Relaxed surfaces of IrEr2K3S6 (C2/m)

Miller indices refer to the conventional cell with roughly a = 6.7 Å, b = 11.6 Å, c = 7.6 Å, beta = 107.1°. A slab's termination, or an adsorbate's site, needn't be the most stable one. Unless it was free, the lattice is the bulk crystal's, which may come from another functional.

A (10-1) slab (8 Er, 4 Ir, 12 K and 24 S atoms), relaxed in r2SCAN:
48
Lattice="8.5331 0 0 0 11.5518 0 0 0 24.8659" pbc="T T F"
K 2.541 5.776 7.735
S 4.998 0 7.856
K 2.505 2.001 7.927
K 2.505 9.551 7.927
S 5.158 4.038 8.011
S 5.158 7.514 8.011
S 8.499 4.007 8.345
S 8.499 7.545 8.345
Er 6.756 1.927 8.4
Er 6.756 9.624 8.4
S 0.138 0 8.484
Ir 6.764 5.776 8.488
S 6.643 5.776 10.794
K 4.219 3.78 10.923
K 4.219 7.771 10.923
K 4.242 0 10.973
Ir 8.51 0 10.987
S 6.8 1.782 10.973
Er 0.039 3.875 11.025
Er 0.039 7.677 11.025
S 6.8 9.77 10.973
S 1.705 1.751 11.109
S 1.705 9.8 11.109
S 1.885 5.776 11.407
S 8.367 0 13.459
Er 1.68 1.901 13.841
S 0.014 4.024 13.757
S 0.014 7.527 13.757
Er 1.68 9.651 13.841
K 6.033 1.995 13.943
S 3.452 3.994 13.893
Ir 1.743 5.776 13.878
K 6.011 5.776 13.892
S 3.452 7.558 13.893
K 6.033 9.556 13.943
S 3.61 0 14.072
Ir 3.488 0 16.378
S 1.581 5.776 16.382
S 1.753 1.769 16.521
Er 3.496 3.849 16.466
Er 3.496 7.703 16.466
S 1.753 9.783 16.521
S 5.095 1.738 16.855
K 7.747 3.775 16.939
K 7.747 7.777 16.939
S 5.095 9.814 16.855
S 5.254 5.776 17.01
K 7.711 0 17.131

A (131) slab (8 Er, 4 Ir, 12 K and 24 S atoms), relaxed in r2SCAN:
48
Lattice="9.3762 0 0 4.6689 10.531 0 0 0 24.8474" pbc="T T F"
K 2.429 1.105 7.747
S 5.639 8.815 7.812
K 10.291 4.561 7.923
K 8.721 8.072 7.916
S 8.565 1.901 7.99
S 7.165 5.07 8.05
S 5.512 0.5 8.329
S 4.084 3.735 8.336
Er 4.84 6.334 8.394
Er 12.628 9.863 8.396
Ir 6.391 2.825 8.484
S 11.684 7.318 8.488
S 6.466 2.875 10.79
K 9.477 2.165 10.901
K 6.391 9.116 10.889
Er 5.504 0.346 11.008
Er 3.936 3.834 11.017
K 7.866 5.646 10.999
S 4.719 6.466 10.968
Ir 11.806 7.387 10.988
S 12.658 9.711 10.967
S 10.925 5.085 11.106
S 9.507 8.268 11.104
S 3.042 1.339 11.385
S 11.918 7.444 13.462
S 5.453 0.515 13.743
S 4.035 3.698 13.741
K 7.094 3.137 13.848
Er 11.024 4.949 13.83
Er 9.456 8.437 13.839
Ir 3.154 1.396 13.859
S 10.241 2.317 13.88
K 5.483 6.618 13.946
S 6.971 9.603 13.88
K 13.238 10.198 13.958
S 8.494 5.909 14.058
S 3.276 1.465 16.36
Ir 8.569 5.958 16.363
Er 10.12 2.449 16.454
S 10.876 5.048 16.512
S 9.448 8.283 16.518
Er 7.001 9.452 16.452
S 7.795 3.713 16.798
K 6.239 0.711 16.931
K 4.669 4.223 16.924
S 6.395 6.882 16.857
S 13.99 10.499 17.035
K 12.531 7.679 17.1

A (001) slab (8 Er, 4 Ir, 12 K and 24 S atoms), relaxed in r2SCAN:
48
Lattice="6.6662 0 0 -0.0192 11.5352 0 0 0 30.1734" pbc="T T F"
K 4.524 3.481 8.096
K 1.13 9.788 8.13
K 4.5 7.743 8.159
S 5.686 1.684 10.03
S 2.335 4.051 10.011
S 5.347 5.72 10.025
S 2.245 7.558 9.984
S 5.588 9.785 10.031
S 2.025 0.064 10.104
Er 3.374 1.942 11.426
Er 0.059 3.788 11.384
Ir 3.316 5.798 11.398
Er 6.627 7.663 11.458
Er 3.29 9.645 11.475
Ir 6.64 11.519 11.454
S 4.371 4.055 12.795
S 1.281 5.761 12.818
S 4.611 0.011 12.876
S 1.028 1.744 12.851
S 4.33 7.56 12.854
S 0.984 9.737 12.864
K 5.511 1.995 15.076
K 2.243 3.851 15.058
K 5.619 5.766 15.076
K 2.151 7.718 15.097
K 5.528 9.633 15.116
K 2.259 11.489 15.097
S 0.095 0.205 17.322
S 3.179 1.938 17.298
S 0.12 3.747 17.31
S 3.44 5.924 17.32
S 6.489 7.723 17.355
S 3.4 9.429 17.379
Er 4.415 0.007 18.748
Ir 1.13 1.965 18.719
Er 4.48 3.839 18.699
Er 1.143 5.821 18.716
Ir 4.454 7.686 18.776
Er 1.045 9.696 18.789
S 2.104 0.265 20.144
S 5.765 1.885 20.069
S 2.182 3.699 20.143
S 2.423 7.764 20.149
S 5.525 5.926 20.189
S 5.435 9.433 20.162
K 6.64 3.696 22.044
K 3.27 5.741 22.015
K 3.246 10.003 22.077

A (130) slab (16 Er, 8 Ir, 24 K and 48 S atoms), relaxed in r2SCAN:
96
Lattice="7.645 0 0 -1.7698 22.3098 0 0 0 28.857" pbc="T T F"
K 5.341 6.826 7.526
K -0.257 13.546 7.731
K 1.825 21.446 7.659
S 2.837 5.297 8.367
S 5.9 16.238 8.49
S 1.786 1.289 8.748
S 3.843 9.158 8.711
S -0.832 20.303 8.726
S 4.767 12.418 8.783
Er 1.115 3.707 9.59
Er 2.06 7.443 9.695
Er 4.09 14.804 9.735
Er 5.125 18.473 9.662
Ir 3.063 11.11 9.812
Ir -1.669 22.274 9.773
S 6.632 2.134 10.241
S 3.93 20.9 10.232
S 1.007 9.84 10.337
S 1.915 13.267 10.331
S -0.122 6.006 10.42
S 2.959 17.114 10.564
K 4.823 4.626 10.857
K 3.879 1.025 11.011
K 5.861 8.548 10.961
K 0.208 15.847 10.992
K 1.148 19.522 10.991
K -0.861 12.14 11.158
S -0.663 22.005 11.826
S 4.028 10.9 11.898
S 2.036 3.626 11.992
S 2.974 7.016 12.055
S 5.035 14.732 12.132
S 5.943 18.151 12.093
Er -0.046 1.98 12.718
Ir 0.971 5.726 12.713
Er 1.943 9.446 12.812
Ir 3.97 16.85 12.823
Er 4.862 20.581 12.755
Er 2.911 13.174 12.878
S 6.677 4.416 13.503
S -0.071 7.807 13.541
S 1.998 15.586 13.624
S 2.897 18.932 13.588
S 5.593 0.532 13.782
S 0.926 11.688 13.93
K 1.055 21.52 14.323
K 3.798 2.981 14.352
K 4.823 6.749 14.449
K 5.76 10.388 14.408
K -0.86 14.155 14.505
K 0.112 17.926 14.534
S 2.012 5.449 14.927
S 4.99 16.604 15.075
S 0.939 1.551 15.233
S 3.009 9.33 15.316
S 5.916 20.514 15.269
S 3.906 12.72 15.354
Ir 6.613 0.286 16.034
Er 0.027 3.963 15.979
Er 0.995 7.69 16.045
Ir 1.966 11.41 16.144
Er 2.983 15.157 16.139
Er 3.95 18.865 16.101
S 5.548 2.404 16.725
S -0.036 10.12 16.802
S 2.87 21.295 16.764
S 0.901 13.51 16.865
S 6.555 6.236 16.959
S 1.83 17.441 17.031
K 3.799 4.997 17.699
K -0.941 16.112 17.846
K 2.73 1.289 17.865
K 4.721 8.588 17.896
K 0.02 19.924 17.866
K 5.76 12.51 18
S 7.623 0.023 18.293
S 3.059 11.13 18.437
S 1.023 3.869 18.526
S 1.931 7.296 18.52
S 3.951 15.002 18.616
S 4.883 18.546 18.625
Ir -0.125 6.026 19.045
Er 6.492 2.332 19.122
Ir 2.836 17.172 19.084
Er 0.877 9.693 19.162
Er 3.688 20.973 19.195
Er 1.823 13.43 19.266
S 5.816 4.718 20.074
S 6.74 7.978 20.146
S 1.151 15.847 20.109
S 2 19.143 20.131
S 4.682 0.898 20.367
S 0.1 11.839 20.49
K 3.194 3.59 21.126
K -0.657 18 21.198
K 5.241 10.311 21.331
